Crystal record: LiCd2AlS4 (I-42m)

LiCd2AlS4 was built from AgCd2AlS4 (I-42m; itself a constructed crystal) by replacing Ag by Li.

Structure relaxed by r2SCAN in our DFT code. Relaxed separately: the hybrid HSE06 (VASP) and PBEsol (our DFT code).

Computing times, on virtual CPUs of a shared AMD EPYC server
Method | k-points | One run
r2SCAN (our DFT code) | 6×6×6 | 48 s on 1 CPU
PBEsol (our DFT code) | 6×6×6 | 29 s on 1 CPU
r2SCAN+rVV10+SOC (our DFT code) | 6×6×6 | 1.7 min on 1 CPU
DD-RSH-CAM (our DFT code) | 3×3×3 | 52 s on 1 CPU
HSE06 (VASP) | 3×3×3 | not given
One run is the wall time to compute the 8-atom cell from scratch, at fixed geometry with those k-points, plus any analysis of its bands, orbitals and charges, which differs between methods. One run of DD-RSH-CAM (our DFT code) leaves out the run for its permittivity. Semilocal runs correct the energies, forces and stresses of HSE06 (VASP) for a coarse k-mesh, and a single run's time leaves them out.

The formation energy's elemental references include the S8 molecule. The HSE06 k-mesh is coarse, which can put its gap about 0.05 eV off.

The crystal is tetragonal (I-42m). Its primitive cell in extended XYZ format, in Å:
8
Lattice="-2.8724 2.8724 5.4656 2.8724 -2.8724 5.4656 2.8724 2.8724 -5.4656" pbc="T T T"
Al 0 0 5.466
S 1.347 -1.347 4.246
S 1.525 1.525 1.22
S -1.347 1.347 4.246
S 1.347 1.347 6.686
Li 0 0 0
Cd 2.872 0 2.733
Cd 0 2.872 2.733

Li has 4 S at 2.48 Å; Al has 4 S at 2.26 Å; Cd has 4 S at 2.54 Å.

At 0 K, r2SCAN finds no imaginary vibration at the zone centre.

Band gap (eV): r2SCAN gives 2.85, HSE06 gives 3.41, PBEsol gives 2.27
Formation energy (eV/atom): r2SCAN gives −1.158, HSE06 gives −1.073, PBEsol gives −0.968
Volume per atom (Å³): r2SCAN gives 22.55, HSE06 gives 22.64, PBEsol gives 22.06
Mean static permittivity: r2SCAN gives 7.9, PBEsol gives 8.3
Bulk modulus (GPa): PBEsol gives 52
Harmonic-mean electron mass (m_e): r2SCAN gives 0.251, HSE06 gives 0.247, PBEsol gives 0.226

In r2SCAN the gap is direct; the valence edge is mainly S p; the conduction edge is mainly Cd s and S s. AK13 in the program VASP disagrees on the harmonic-mean electron mass, giving 0.399 m_e.